Relaxed surfaces of LiBe3F8NO (R3)

Miller indices refer to the conventional cell with roughly a = 12.6 Å, c = 14.0 Å. A slab's termination, or an adsorbate's site, needn't be the most stable one. Unless it was free, the lattice is the bulk crystal's, which may come from another functional.

A (10-11) slab (18 Be, 48 F, 6 Li, 6 N and 6 O atoms), relaxed in r2SCAN+rVV10 with the first 39 atoms held:
84
Lattice="8.5847 0 0 -0.5404 8.5677 0 0 0 30.5997" pbc="T T F"
Be 5.525 0.959 11.107
F 5.1 8.066 11.586
F 7.492 5.582 11.807
N 3.018 3.874 11.898
F 2.153 8.557 11.92
F 1.281 4.902 12.177
F 5.526 1.958 12.288
F 7.977 2.66 12.32
F 3.666 6.178 12.52
Li 1.945 6.833 12.522
Be 4.663 7.244 12.838
O 3.248 3.469 12.875
Be 6.71 2.616 13.111
Be 6.925 5.431 13.233
F 6.181 4.087 13.408
F 5.964 6.618 13.476
F 4.272 8.278 13.931
F 8.034 5.502 14.309
F 6.842 1.858 14.442
F 1.517 6.951 14.354
Li 6.697 0.002 14.738
Be 0.149 6.733 15.021
F 7.864 7.948 15.012
N 3.136 7.888 15.578
O 3.258 0.28 15.847
O 0.075 3.26 15.856
N 7.675 2.967 16.194
F 5.394 8.455 16.41
F 0.381 6.217 16.508
F 7.993 1.246 17.239
Be 6.936 0.133 17.491
Be 0.069 6.943 17.838
F 7.188 7.419 17.893
F 1.066 8.117 17.981
F 8.098 3.642 18.535
F 3.69 0.614 18.842
F 6.229 0.685 18.79
F 0.292 5.994 19.038
Li 8.165 1.923 19.189
O 3.668 8.207 7.636
F 6.483 0.588 7.748
O 1.472 3.996 7.89
N 0.523 4.501 8.043
F 1.046 6.526 8.076
N 4.463 8.102 8.384
F -0.071 1.929 8.664
Be 7.556 0.802 8.857
F 7.771 8.004 9.072
Be 0.634 7.454 9.227
F 2.181 0.056 9.396
F 0.092 4.255 10.019
F 6.772 1.185 10.19
F 4.233 1.166 10.269
Li 0.1 2.454 10.636
F 0.744 6.642 10.552
Be 2.712 0.833 10.693
F 1.957 2.161 10.801
Be 0.238 5.285 11.137
Be 2.161 0.415 19.227
F 1.443 1.745 19.206
Be -0.295 4.677 19.633
Be 4.975 0.424 19.689
F 4.526 7.542 20.201
F 6.917 5.011 20.309
N 2.425 3.606 20.514
F 1.497 8.278 20.538
F 4.975 1.463 20.813
F 0.618 4.174 20.766
F 7.465 1.908 20.872
F 2.842 5.846 21.15
O 2.694 3.091 21.431
Be 4.045 6.709 21.44
Be 6.212 1.972 21.707
Be 6.377 4.858 21.743
F 5.267 5.903 21.947
F 5.822 3.469 22.019
Li 1.773 7.243 21.99
F 3.64 7.657 22.588
F 7.486 5.244 22.784
F 6.246 1.166 22.973
F 0.495 7.117 23.273
Be 7.744 6.582 23.442
Li 5.147 8.164 23.549
F 6.618 7.227 24.095

A (11-20) slab (18 Be, 48 F, 6 Li, 6 N and 6 O atoms), relaxed in r2SCAN+rVV10 with the first 28 atoms held:
84
Lattice="8.5847 0 0 -1.0807 11.7025 0 0 0 26.408" pbc="T T F"
F 7.31 0.156 10.913
F 4.77 0.145 11.002
F 6.721 4.399 11.012
F 1.607 10.491 11.191
F -0.067 2.63 11.311
Be 3.27 0.225 11.523
F 0.921 8.119 11.573
F -0.856 9.951 11.641
Be 6.065 0.582 11.725
F 6.066 2.127 11.802
Be 7.25 3.178 11.883
Be 0.61 9.585 11.951
F 3.233 0.514 12.989
F 5.1 11.636 13.12
F 7.382 3.632 13.346
O 0.615 5.622 13.288
F 0.832 9.814 13.464
N -0.37 5.669 13.733
Be 5.744 0.287 14.575
F 5.352 1.792 14.566
Li 1.945 11.479 14.659
F 0.054 7.841 14.838
Be 0.236 9.324 14.841
Li 7.238 2.58 14.904
F 7.492 10.102 15.085
F 3.666 11.029 15.136
F 7.044 0.326 15.468
F 0.36 2.356 15.545
O -0.019 11.603 6.751
F 7.06 9.827 6.954
N -1.037 11.494 7.154
F 1.481 4.564 7.403
F 5.042 7.748 8.137
F 0.904 2.175 8.396
Li 6.92 8.743 8.41
Be 0.944 3.662 8.482
F 4.221 5.341 8.64
Li 2.409 5.599 8.571
Be 5.224 6.373 8.613
F 8.075 4.188 8.882
O 3.417 9.726 9.145
F 6.558 6.134 9.212
F -0.152 8.2 9.253
F 2.135 7.157 9.549
F -0.564 11.199 9.454
F 1.892 4.104 9.746
N 3.936 8.962 9.698
F 6 9.627 9.784
Be 7.55 5.134 9.934
Li 0.728 1.394 10.066
N 3.53 3.11 10.185
Be 0.747 7.416 10.158
Be 7.02 10.614 10.414
F 0.057 6.025 10.565
F 2.519 1.263 10.677
O 3.848 3.525 11.139
O 3.802 3.538 15.323
F 2.567 1.139 15.772
N 4.198 2.72 15.91
F -0.488 5.514 15.873
F 1.271 9.901 15.85
F 6.409 3.646 16.199
Be 6.913 11.046 16.181
F 5.672 7.633 16.307
Be 1.24 1.524 16.436
F 1.959 4.686 16.506
Li 0.119 7.165 16.541
N 2.994 9.116 16.488
F 0.483 0.196 16.886
Be 7.285 4.656 16.878
F 6.046 10.132 17.135
F 1.813 7.113 17.284
Be 6.362 8.641 17.399
Be 2.474 5.793 17.534
F 4.009 5.962 17.464
Be 5.352 6.696 17.544
F 7.807 8.383 17.508
O 3.164 9.573 17.451
F 1.658 2.425 17.703
Be 1.275 3.901 17.746
F 6.446 5.658 17.757
F -0.239 4.048 17.851
F 5.475 7.922 18.53
F 1.998 4.898 18.746

A (3-1-21) slab (27 Be, 72 F, 9 Li, 9 N and 9 O atoms), relaxed in r2SCAN+rVV10 with the first 44 atoms held:
126
Lattice="8.5847 0 0 1.6211 18.636 0 0 0 25.5747" pbc="T T F"
N 4.639 13.315 10.645
F 3.233 3.818 11.003
F 2.002 8.153 10.96
Be 1.69 6.645 11.097
F 1.07 10.455 11.179
F 8.809 6.404 11.511
Be 8.546 11.47 11.542
F 2.902 12.65 11.477
F 7.382 0.761 11.713
F 1.675 14.932 11.721
Be 1.77 9.312 12.025
N 9.836 17.348 12.033
F 2.687 6.046 12.117
Be 6.065 4.178 12.216
F 9.113 12.718 12.249
Be 1.858 13.534 12.217
Be 3.27 4.582 12.286
O 2.236 17.541 12.436
F 3.138 9.837 12.491
F 7.585 10.775 12.534
F 5.287 11.828 12.511
F 6.066 2.697 12.662
F 4.77 4.832 12.751
F 7.31 4.852 12.837
Be 8.017 6.263 12.847
Be 7.25 1.68 12.939
N 4.757 8.341 12.863
F 7.015 7.353 13.052
F 0.901 8.837 13.143
Li 3.566 11.565 13.112
F 8.518 2.388 13.293
F 2.504 3.897 13.43
Be 6.284 11.112 13.363
O 4.339 7.712 13.637
F 2.453 13.534 13.678
O 3.789 1.557 13.815
Li 0.661 3.993 13.813
Li 7.778 8.841 13.823
F 5.893 9.697 13.877
F 9.074 6.051 13.968
F 6.721 0.822 14.169
N 3.559 2.292 14.575
F 6.721 11.933 14.615
F 3.774 11.431 14.933
F 1.763 0.476 6.913
F 0.61 2.753 7.353
F 10.035 17.379 7.441
F 5.409 15.313 7.455
F 2.348 4.92 7.634
F 1.226 7.343 7.699
Be 1.547 1.65 7.921
F 8.466 11.638 7.924
Be 2.711 18.09 7.891
F 7.919 16.016 8.032
Be 8.36 3.74 8.1
F 8.524 5.17 8.193
Be 1.458 5.985 8.193
O 1.442 9.689 8.284
Be 6.684 15.191 8.39
F 4.98 3.93 8.502
Be 8.9 17.129 8.546
F 3.845 17.184 8.455
N 9.029 9.876 8.65
F 7.021 13.714 8.647
F 2.708 2.194 8.655
Be 4.53 15.793 8.675
F 8.142 18.404 8.846
F 0.693 0.646 8.922
F 7.367 3.009 8.939
Be 8.242 12.724 9
N 4.333 0.683 9.135
Li 3.226 4.073 9.058
F 3.543 14.825 9.245
F 9.454 13.538 9.289
Be 5.851 3.392 9.532
F 5.85 15.87 9.594
F 1.875 5.954 9.738
F 9.723 16.683 9.762
Li 7.259 1.073 9.89
O 4.9 12.543 9.936
Li 1.782 14.942 9.886
O 3.918 0.102 9.951
F 5.518 1.975 10.071
F 7.759 11.921 10.281
F 6.18 4.335 10.691
F 2.55 15.747 14.956
F 1.606 18.055 15.042
Be 2.239 14.226 15.102
F 1.83 1.693 15.2
Be 7.496 0.47 15.468
F 6.272 17.131 15.503
F 9.395 13.996 15.582
F 0.692 3.929 15.718
F 8.031 8.372 15.662
N 8.815 6.185 15.969
Be 2.298 16.963 15.99
F 8.081 1.736 16.088
Be 6.623 11.809 16.147
F 3.259 13.601 16.071
N 5.09 15.691 16.142
Be 0.871 2.489 16.221
Be 3.815 12.119 16.268
O 1.205 6.453 16.357
F 4.186 0.798 16.51
F 6.63 10.284 16.516
F 3.615 17.549 16.47
F 8.166 18.458 16.461
Be 6.61 18.158 16.641
F 5.326 12.403 16.701
F 7.856 12.415 16.767
Li 2.435 0.685 16.941
Be 7.772 9.218 16.909
Be 8.722 13.744 17.025
F 9.99 16.527 17.097
O 5.307 15.435 17.171
F 3.13 11.322 17.357
F 7.793 14.863 17.379
F 1.502 2.188 17.543
F 8.969 9.886 17.507
Li 1.352 11.448 17.741
Li 8.275 16.573 17.695
F 6.933 8.372 17.974
F 9.733 13.244 18.012
F 6.606 17.426 17.966
O 4.626 9.216 18.166
N 5.592 9.623 18.458

A (01-12) slab (18 Be, 48 F, 6 Li, 6 N and 6 O atoms), relaxed in r2SCAN+rVV10 with the first 30 atoms held:
84
Lattice="8.5847 0 0 0 12.5168 0 0 0 27.4049" pbc="T T F"
F 2.693 6.551 11.405
Be 5.525 7.815 11.474
F 2.057 3.716 12.087
F 1.964 8.865 12.147
Li 0.121 9.258 12.185
Be 0.69 3.101 12.425
F 4.812 4.974 12.684
F 0.054 10.961 12.881
F 5.526 7.738 13.019
F 0.921 1.709 13.159
F 8.405 3.995 13.248
Li 6.697 4.636 13.472
F 7.977 8.229 13.522
N 3.676 3.564 13.621
N 3.018 9.404 14.042
Be 6.71 7.657 14.069
Be 0.236 10.958 14.364
O 3.258 4.082 14.473
F 6.842 6.194 14.524
O 3.248 8.442 14.479
Be 0.61 1.331 14.626
F 5.935 3.411 14.615
F 1.281 9.964 14.949
F 0.832 12.335 14.855
F 7.729 1.641 14.991
F 7.492 10.714 15.143
F 6.181 8.528 15.291
F 1.607 2.091 15.532
Be 6.936 2.852 15.573
Be 6.925 9.629 16.081
O 2.069 5.738 5.614
N 2.024 5.636 6.706
F 0.34 4.917 7.104
F 1.457 7.533 7.39
O 3.793 9.475 8.251
N 4.617 8.848 8.585
Be 0.358 4.741 8.669
F 8.068 8.465 8.74
Be 0.786 7.59 8.752
F 6.052 9.997 8.93
F 7.666 3.927 9.042
F 1.625 4.143 9.153
F 0.311 6.214 9.28
F 1.86 8.244 9.735
Be 7.305 9.419 9.685
F 6.732 1.682 10.004
F 4.236 4.471 10.191
F 8.234 10.441 10.238
Be 7.31 3.059 10.28
Li 2.52 4.786 10.615
N 7.767 0.049 10.858
O 0.226 0.316 10.877
F 5.717 6.413 10.877
F 4.193 8.488 10.939
F 6.739 8.654 10.967
F 0.041 2.765 11.066
Be 2.629 7.983 11.089
F 6.483 3.985 11.239
Be 5.223 4.933 11.167
O 0.747 5.702 15.046
N 8.494 5.817 15.725
F 7.908 3.895 16.235
F 3.568 10.57 16.431
F 4.959 0.124 16.839
Li 1.936 11.321 16.775
F 6.241 2.275 16.871
F 3.707 2.365 16.889
Be 2.173 1.929 17.032
F 7.981 8.929 17.017
F 6.015 10.366 17.049
Be 4.927 1.563 17.346
Be 4.648 11.151 17.313
F 2.099 0.487 17.393
F 1.416 2.915 17.882
Li 8.255 3.09 18.03
F 0.928 10.545 18.096
Be 8.327 9.754 18.269
F 4.501 11.081 18.807
F 5.067 1.571 18.915
F 7.41 9.757 19.394
F 7.386 2.388 19.457
Be 6.387 1.342 19.617
Li 6.008 10.903 19.763
F 6.599 0.047 20.232
